Relaxed crystal structures

CuSeS3 (P3m1), relaxed in r2SCAN+rVV10:
{"group": "P3m1", "cell": {"a": 3.516, "c": 9.238}, "sites": [["Cu", "1a", 0, 0, 0], ["Se", "1b", "1/3", "2/3", 0.3641], ["S", "1b", "1/3", "2/3", 0.1364], ["S", "1c", "2/3", "1/3", 0.6534], ["S", "1c", "2/3", "1/3", 0.8638]]}

CuSeS3 (C2), relaxed in r2SCAN+rVV10:
{"group": "C2", "cell": {"a": 10.507, "b": 4.015, "c": 11.405, "beta": 74.66}, "sites": [["Cu", "4c", 0.2809, 0.7, 0.4269], ["Se", "4c", 1.022, 0.0642, 0.3322], ["S", "4c", 0.094, 0.0641, 0.0144], ["S", "4c", 0.0755, 0.7641, 0.163], ["S", "4c", 0.2245, 0.1943, 0.366]]}

CuSeS3 (P1), relaxed in r2SCAN+rVV10:
{"group": "P1", "cell": {"a": 4.622, "b": 10.215, "c": 7.428, "alpha": 103.7, "beta": 90.64, "gamma": 96.2}, "sites": [["Cu", "1a", 0, 0, 0], ["Cu", "1a", 0.0021, 0.3299, -0.0783], ["Cu", "1a", 0.0023, 0.6564, -0.1776], ["S", "1a", 0.2797, 0.2033, 0.0493], ["S", "1a", 0.3396, 0.5004, -0.0834], ["S", "1a", 0.3171, 0.8305, -0.0188], ["S", "1a", 0.6644, 0.1591, 0.9244], ["S", "1a", 0.7222, 0.4544, 0.7913], ["S", "1a", 0.6895, 0.827, 0.8346], ["Se", "1a", 0.8812, -0.0278, 0.3371], ["Se", "1a", 0.2646, 0.0625, 0.5683], ["S", "1a", 0.6054, 0.1388, 0.4066], ["Se", "1a", 0.7264, 0.5844, 0.2747], ["S", "1a", 0.1025, 0.6604, 0.494], ["S", "1a", 0.3733, 0.5105, 0.4334]]}

CuSeS (Pmn21), relaxed in r2SCAN+rVV10:
{"group": "Pmn2_1", "cell": {"a": 3.636, "b": 6.01, "c": 4.85}, "sites": [["Cu", "2a", 0, 0.228, 0], ["Se", "2a", 0, 0.6398, 0.1685], ["S", "2a", 0, 0.8612, 0.8096]]}

CuSeS3 (P21), relaxed in r2SCAN+rVV10:
{"group": "P2_1", "cell": {"a": 7.075, "b": 4.623, "c": 38.465, "beta": 91.9}, "sites": [["Cu", "2a", 0.132, 0.5055, 0.0383], ["Cu", "2a", 0.6319, 0.5056, 0.0383], ["Cu", "2a", 0.3955, 0.0003, 0.115], ["Cu", "2a", 0.8961, 0.0002, 0.1149], ["Cu", "2a", 0.1597, 0.5022, 0.1884], ["Cu", "2a", 0.6585, 0.5, 0.1872], ["S", "2a", 0.3789, 0.8326, 0.022], ["S", "2a", 0.8791, 0.8333, 0.0219], ["S", "2a", 0.3847, 0.1785, 0.0541], ["S", "2a", 0.8848, 0.1796, 0.0538], ["S", "2a", 0.142, 0.6782, 0.0987], ["S", "2a", 0.6438, 0.679, 0.0984], ["S", "2a", 0.1476, 0.3249, 0.13], ["S", "2a", 0.6493, 0.3244, 0.1294], ["S", "2a", 0.4091, 0.8372, 0.1774], ["S", "2a", 0.9058, 0.8388, 0.1789], ["S", "2a", 0.4151, 0.1981, 0.2081], ["S", "2a", 0.9102, 0.2057, 0.208], ["Se", "2a", 0.2445, 0.7105, 0.2623], ["S", "2a", 0.2872, 0.0533, 0.3042], ["S", "2a", 0.0949, 0.3678, 0.2916], ["Se", "2a", 0.6329, 0.5497, 0.3224], ["S", "2a", 0.8364, -0.1067, 0.3406], ["S", "2a", 0.6807, 0.2092, 0.363], ["S", "2a", 0.1947, 0.4044, 0.3822], ["Se", "2a", 0.3669, 0.7279, 0.411], ["Se", "2a", 0.1369, 0.0797, 0.4222], ["S", "2a", 0.8141, 0.5627, 0.4447], ["Se", "2a", 0.8277, 0.8825, 0.4877], ["Se", "2a", 0.6173, 0.2368, 0.4655]]}

CuSeS3 (P21), relaxed in r2SCAN+rVV10:
{"group": "P2_1", "cell": {"a": 7.155, "b": 4.697, "c": 47.52, "beta": 89.97}, "sites": [["Cu", "2a", 0.1252, 0.4991, 0.0303], ["Cu", "2a", 0.6245, 0.4993, 0.0304], ["Cu", "2a", 0.3745, -0.0009, 0.0913], ["Cu", "2a", 0.8745, -0.0004, 0.0909], ["Cu", "2a", 0.1234, 0.5, 0.1516], ["Cu", "2a", 0.6255, 0.4992, 0.1516], ["Cu", "2a", 0.3675, 0.0126, 0.2125], ["Cu", "2a", 0.8682, -0.0034, 0.2123], ["S", "2a", 0.3752, 0.8274, 0.0176], ["S", "2a", 0.8744, 0.8277, 0.0175], ["S", "2a", 0.3752, 0.1712, 0.0433], ["S", "2a", 0.8746, 0.1721, 0.0432], ["S", "2a", 0.1254, 0.6701, 0.0781], ["S", "2a", 0.624, 0.6727, 0.0783], ["S", "2a", 0.125, 0.3262, 0.1038], ["S", "2a", 0.6244, 0.3286, 0.104], ["S", "2a", 0.3742, 0.8247, 0.1392], ["S", "2a", 0.8759, 0.8286, 0.1385], ["S", "2a", 0.3737, 0.1696, 0.1649], ["S", "2a", 0.8748, 0.1714, 0.1643], ["S", "2a", 0.1206, 0.6725, 0.1995], ["S", "2a", 0.6282, 0.6653, 0.1991], ["S", "2a", 0.12, 0.3335, 0.225], ["S", "2a", 0.6226, 0.3281, 0.2247], ["Se", "2a", 0.3713, 0.1649, 0.4831], ["Se", "2a", 0.2688, 0.8412, 0.4478], ["Se", "2a", 0.1641, 0.1682, 0.4128], ["Se", "2a", 0.4069, 0.1625, 0.3787], ["S", "2a", 0.293, 0.8762, 0.3453], ["S", "2a", 0.2159, 0.1542, 0.3137], ["S", "2a", 0.4344, 0.1198, 0.285], ["S", "2a", 0.3671, 0.8166, 0.2573], ["Se", "2a", 0.8721, 0.663, 0.4828], ["Se", "2a", 0.7691, 0.3371, 0.4477], ["Se", "2a", 0.668, 0.6615, 0.4122], ["Se", "2a", 0.9087, 0.6617, 0.3779], ["S", "2a", 0.8038, 0.352, 0.3445], ["S", "2a", 0.7005, 0.5936, 0.313], ["S", "2a", 0.9252, 0.6111, 0.2832], ["S", "2a", 0.8756, 0.9679, 0.2627]]}

CuSeS3 (P1), relaxed in r2SCAN+rVV10:
{"group": "P1", "cell": {"a": 5.738, "b": 4.673, "c": 60.685, "alpha": 86.25, "beta": 87.03, "gamma": 90.16}, "sites": [["Cu", "1a", 0, 0, 0], ["Cu", "1a", 0.4839, 0.4756, 0.0296], ["Cu", "1a", 0.9673, 0.9496, 0.0595], ["Cu", "1a", 0.451, 0.4239, 0.0889], ["Cu", "1a", 0.9348, 0.8996, 0.1185], ["Cu", "1a", 0.4196, 0.3762, 0.1485], ["Cu", "1a", 0.8984, 0.8517, 0.1789], ["Cu", "1a", 0.3801, 0.3165, 0.2051], ["Cu", "1a", 0.5161, 0.5244, 0.9704], ["Cu", "1a", 0.0327, 0.0503, 0.9405], ["Cu", "1a", 0.549, 0.576, 0.9111], ["Cu", "1a", 0.0652, 0.1004, 0.8815], ["Cu", "1a", 0.5804, 0.6238, 0.8515], ["Cu", "1a", 0.1017, 0.1482, 0.8211], ["Cu", "1a", 0.6197, 0.6835, 0.7948], ["S", "1a", 0.394, 0.1726, 0], ["S", "1a", 0.606, 0.8274, 0], ["S", "1a", 0.0896, 0.6472, 0.0296], ["S", "1a", 0.8779, 0.3007, 0.0296], ["S", "1a", 0.3611, 0.122, 0.0593], ["S", "1a", 0.5734, 0.7765, 0.0594], ["S", "1a", 0.0577, 0.5985, 0.0891], ["S", "1a", 0.8444, 0.2526, 0.0891], ["S", "1a", 0.3294, 0.074, 0.1186], ["S", "1a", 0.5401, 0.7278, 0.1186], ["S", "1a", 0.0226, 0.5462, 0.1486], ["S", "1a", 0.8132, 0.199, 0.1484], ["S", "1a", 0.2924, 0.0162, 0.1771], ["S", "1a", 0.5083, 0.6739, 0.1782], ["S", "1a", 0.9978, 0.5028, 0.207], ["S", "1a", 0.7744, 0.1651, 0.2071], ["S", "1a", 0.9105, 0.3527, 0.9704], ["S", "1a", 0.1221, 0.6993, 0.9704], ["S", "1a", 0.6389, 0.878, 0.9407], ["S", "1a", 0.4266, 0.2235, 0.9406], ["S", "1a", 0.9423, 0.4014, 0.9109], ["S", "1a", 0.1556, 0.7473, 0.9109], ["S", "1a", 0.6706, 0.9259, 0.8814], ["S", "1a", 0.4599, 0.2721, 0.8814], ["S", "1a", 0.9774, 0.4538, 0.8514], ["S", "1a", 0.1868, 0.801, 0.8516], ["S", "1a", 0.7075, 0.9838, 0.8229], ["S", "1a", 0.4918, 0.3263, 0.8218], ["S", "1a", 0.0023, 0.4971, 0.7931], ["S", "1a", 0.2254, 0.8348, 0.7929], ["Se", "1a", 0.2516, 0.0467, 0.2413], ["Se", "1a", 0.5508, 0.6981, 0.2449], ["S", "1a", 0.3625, 0.3569, 0.2654], ["S", "1a", 0.9806, 0.7822, 0.2951], ["Se", "1a", 1.0583, 0.4324, 0.3199], ["Se", "1a", 0.7702, 0.0953, 0.3129], ["S", "1a", 0.2758, 0.9157, 0.3568], ["S", "1a", 0.5322, 0.6106, 0.3527], ["Se", "1a", 0.424, 0.2454, 0.3772], ["Se", "1a", 0.7884, 0.7384, 0.4046], ["S", "1a", 0.9433, 0.3762, 0.4247], ["S", "1a", 0.6881, 0.0616, 0.4293], ["Se", "1a", 0.1591, 0.8309, 0.4617], ["Se", "1a", 0.4472, 0.482, 0.4688], ["S", "1a", 0.2306, 0.1405, 0.4864], ["Se", "1a", 0.7792, 0.8368, 0.5147], ["S", "1a", 0.8215, 0.1627, 0.5394], ["S", "1a", 0.5775, 0.4777, 0.533], ["Se", "1a", 0.2073, 0.2473, 0.5952], ["S", "1a", 0.056, 0.6101, 0.5749], ["S", "1a", 0.3086, 0.9246, 0.5706], ["S", "1a", 0.7228, 0.0519, 0.6429], ["S", "1a", 0.4671, 0.3574, 0.6472], ["Se", "1a", 0.5716, 0.7226, 0.6226], ["S", "1a", 0.0194, 0.1853, 0.7047], ["Se", "1a", -0.0618, 0.5346, 0.68], ["Se", "1a", 0.2273, 0.8713, 0.6868], ["Se", "1a", 0.7492, 0.9534, 0.7588], ["Se", "1a", 0.4513, 0.3027, 0.7547], ["S", "1a", 0.6437, 0.6425, 0.7345]]}

CuSeS3 (P21), relaxed in r2SCAN+rVV10:
{"group": "P2_1", "cell": {"a": 5.978, "b": 5.541, "c": 6.726, "beta": 70.34}, "sites": [["Cu", "2a", 0.0012, 0, 0.7485], ["S", "2a", 0.1469, 0.2335, 0.9711], ["S", "2a", 0.8444, 0.774, 0.5278], ["Se", "2a", 0.514, 0.3305, 0.8401], ["S", "2a", 0.5032, 0.6838, 0.6586]]}

CuSeS3 (P21), relaxed in r2SCAN+rVV10:
{"group": "P2_1", "cell": {"a": 5.751, "b": 5.732, "c": 50.904, "beta": 88.06}, "sites": [["Cu", "2a", 0.4912, -0.0052, 0.0283], ["Cu", "2a", 0.992, 0.4948, 0.0282], ["Cu", "2a", 0.9747, -0.0054, 0.0848], ["Cu", "2a", 0.4741, 0.4946, 0.0849], ["Cu", "2a", 0.4546, -0.0015, 0.1418], ["Cu", "2a", 0.959, 0.5, 0.1419], ["Cu", "2a", 0.9302, -0.0093, 0.1954], ["Cu", "2a", 0.4481, 0.4893, 0.1979], ["S", "2a", 0.3937, 0.3925, 0.0168], ["S", "2a", 0.0966, 0.8925, 0.0169], ["S", "2a", 0.5898, 0.5961, 0.0399], ["S", "2a", 0.8867, 0.096, 0.04], ["S", "2a", 0.0792, 0.5961, 0.0733], ["S", "2a", 0.3771, 0.0971, 0.0734], ["S", "2a", 0.87, 0.3945, 0.0965], ["S", "2a", 0.5713, 0.8935, 0.0965], ["S", "2a", 0.3585, 0.3973, 0.1301], ["S", "2a", 0.0631, 0.8959, 0.1296], ["S", "2a", 0.5566, 0.6021, 0.1527], ["S", "2a", 0.8501, 0.1039, 0.1518], ["S", "2a", 0.0464, 0.592, 0.1892], ["S", "2a", 0.3408, 0.0912, 0.1886], ["S", "2a", 0.8331, 0.3718, 0.2102], ["S", "2a", 0.5488, 0.8804, 0.2097], ["Se", "2a", 0.3637, 0.4804, 0.2536], ["Se", "2a", 0.4514, 0.1131, 0.2712], ["Se", "2a", 0.9775, 0.5735, 0.2675], ["S", "2a", 0.5999, 0.1985, 0.3092], ["S", "2a", 0.0166, 0.7995, 0.3021], ["Se", "2a", 0.3479, 0.1533, 0.3423], ["Se", "2a", 0.9143, 0.6222, 0.3392], ["Se", "2a", 0.2653, 0.529, 0.3586], ["Se", "2a", 0.7828, 1.0596, 0.3871], ["S", "2a", 0.1414, 1.0026, 0.4011], ["S", "2a", 0.6712, 0.3709, 0.4099], ["S", "2a", 0.1519, 0.7211, 0.4257], ["S", "2a", 0.4822, 0.267, 0.4428], ["S", "2a", 0.141, 0.8307, 0.464], ["S", "2a", 0.6943, 0.2328, 0.474], ["Se", "2a", 0.7777, 0.8563, 0.4789]]}

CuSeS3 (P21), relaxed in r2SCAN+rVV10:
{"group": "P2_1", "cell": {"a": 5.739, "b": 5.733, "c": 51.43, "beta": 87.3}, "sites": [["Cu", "2a", 0.4878, 0.9949, 0.0281], ["Cu", "2a", 0.9886, 0.4949, 0.028], ["Cu", "2a", 0.9645, 0.9948, 0.0841], ["Cu", "2a", 0.4639, 0.4948, 0.0841], ["Cu", "2a", 0.4376, 0.9984, 0.1405], ["Cu", "2a", 0.942, 0.5001, 0.1407], ["Cu", "2a", 0.9068, 0.9915, 0.1937], ["Cu", "2a", 0.4249, 0.4889, 0.196], ["S", "2a", 0.3915, 0.3926, 0.0167], ["S", "2a", 0.0948, 0.8926, 0.0168], ["S", "2a", 0.5852, 0.5962, 0.0395], ["S", "2a", 0.8817, 0.0961, 0.0396], ["S", "2a", 0.0706, 0.5963, 0.0727], ["S", "2a", 0.368, 0.0974, 0.0728], ["S", "2a", 0.8582, 0.3948, 0.0957], ["S", "2a", 0.5599, 0.8937, 0.0957], ["S", "2a", 0.3426, 0.3974, 0.129], ["S", "2a", 0.0476, 0.896, 0.1285], ["S", "2a", 0.5387, 0.6018, 0.1514], ["S", "2a", 0.8317, 0.1042, 0.1505], ["S", "2a", 0.024, 0.5928, 0.1876], ["S", "2a", 0.3182, 0.091, 0.1868], ["S", "2a", 0.8087, 0.3729, 0.2085], ["S", "2a", 0.5235, 0.8807, 0.2078], ["Se", "2a", 0.3408, 0.4735, 0.2501], ["Se", "2a", 0.4402, 0.1165, 0.2691], ["Se", "2a", 0.965, 0.5793, 0.2666], ["Se", "2a", 0.6083, 0.2436, 0.3074], ["Se", "2a", 0.0452, 0.8014, 0.3037], ["Se", "2a", 0.3617, 0.1447, 0.3436], ["Se", "2a", 0.91, 0.6066, 0.342], ["Se", "2a", 0.2523, 0.5042, 0.3621], ["S", "2a", 0.791, 0.0448, 0.3903], ["S", "2a", 0.1262, -0.0137, 0.402], ["S", "2a", 0.684, 0.3471, 0.4087], ["S", "2a", 0.1242, 0.7202, 0.4287], ["S", "2a", 0.4919, 0.2616, 0.4422], ["S", "2a", 0.1228, 0.8545, 0.4657], ["S", "2a", 0.7009, 0.2441, 0.4734], ["S", "2a", 0.7842, 0.8981, 0.4795]]}

CuSeS3 (P-1), relaxed in r2SCAN+rVV10:
{"group": "P-1", "cell": {"a": 5.744, "b": 5.88, "c": 50.257, "alpha": 87.58, "beta": 90.22, "gamma": 89.99}, "sites": [["Cu", "2i", 1.001, 0.1733, 0.0282], ["Cu", "2i", 0.5014, 0.6736, 0.0283], ["Cu", "2i", 1.0027, 0.5191, 0.0851], ["Cu", "2i", 0.5031, 0.0193, 0.0853], ["Cu", "2i", 1.0097, 0.8597, 0.1431], ["Cu", "2i", 0.4988, 0.3631, 0.1429], ["Cu", "2i", 0.9964, 0.2149, 0.196], ["Cu", "2i", 0.5131, 0.7126, 0.1992], ["S", "2i", 0.1073, 0.786, 0.0189], ["S", "2i", 0.3943, 0.2861, 0.0187], ["S", "2i", 0.8955, 0.5601, 0.0384], ["S", "2i", 0.6079, 0.0607, 0.0383], ["S", "2i", 0.108, 0.1306, 0.0755], ["S", "2i", 0.3974, 0.6315, 0.0753], ["S", "2i", 0.8978, 0.906, 0.0952], ["S", "2i", 0.6076, 0.4068, 0.0952], ["S", "2i", 0.1094, 0.4761, 0.1316], ["S", "2i", 0.3995, -0.0252, 0.1322], ["S", "2i", 0.8954, 0.2469, 0.1501], ["S", "2i", 0.6124, 0.7486, 0.1515], ["S", "2i", 0.1148, 0.8182, 0.1903], ["S", "2i", 0.3977, 0.3183, 0.1905], ["S", "2i", 0.9008, 0.5835, 0.2087], ["S", "2i", 0.6218, 0.0923, 0.2088], ["Se", "2i", 0.4473, 0.6946, 0.2539], ["Se", "2i", 0.5171, 0.3227, 0.2711], ["Se", "2i", 1.0595, 0.7912, 0.2648], ["Se", "2i", 0.6606, 0.364, 0.3144], ["Se", "2i", 0.1117, 0.0289, 0.3007], ["Se", "2i", 0.3593, 0.3516, 0.3456], ["Se", "2i", 0.9652, 0.8455, 0.3397], ["Se", "2i", 0.3046, 0.7193, 0.3612], ["S", "2i", 0.8414, 0.2611, 0.39], ["S", "2i", 0.1557, 0.1626, 0.4067], ["S", "2i", 0.7778, 0.5862, 0.4023], ["S", "2i", 0.0957, -0.0153, 0.442], ["S", "2i", 0.5346, 0.5676, 0.4323], ["S", "2i", 0.1108, 0.2028, 0.4728], ["S", "2i", 0.6978, 0.5951, 0.4684], ["S", "2i", 0.775, 0.2753, 0.4842]]}

CuSeS3 (P212121), relaxed in r2SCAN+rVV10:
{"group": "P2_12_12_1", "cell": {"a": 5.712, "b": 5.731, "c": 51.067}, "sites": [["Cu", "4a", 0.0305, 0.1894, 0.0841], ["Cu", "4a", 0.0346, 0.3197, 0.9711], ["Cu", "4a", 0.0407, 0.683, 0.0291], ["Cu", "4a", 0.0488, 0.8119, 0.9177], ["Se", "4a", 0.1881, 0.2644, 0.1397], ["Se", "4a", 0.161, 0.5974, 0.3001], ["Se", "4a", 0.1917, 0.7064, 0.3443], ["Se", "4a", 0.2649, 0.6655, 0.1482], ["S", "4a", -0.0166, 0.3468, 0.6809], ["S", "4a", 0.0653, 0.5738, 0.4615], ["S", "4a", 0.066, 0.9139, 0.5755], ["S", "4a", 0.0694, 0.2145, 0.5169], ["S", "4a", 0.0731, 0.301, 0.4032], ["S", "4a", 0.1058, 0.91, 0.2759], ["S", "4a", 0.1396, 0.5905, 0.0751], ["S", "4a", 0.1399, 0.928, 0.9622], ["S", "4a", 0.1453, 0.1937, 0.9039], ["S", "4a", 0.1444, 0.2854, 0.0174], ["S", "4a", 0.1445, 0.2666, 0.7157], ["S", "4a", 0.2471, 0.4277, 0.2324]]}
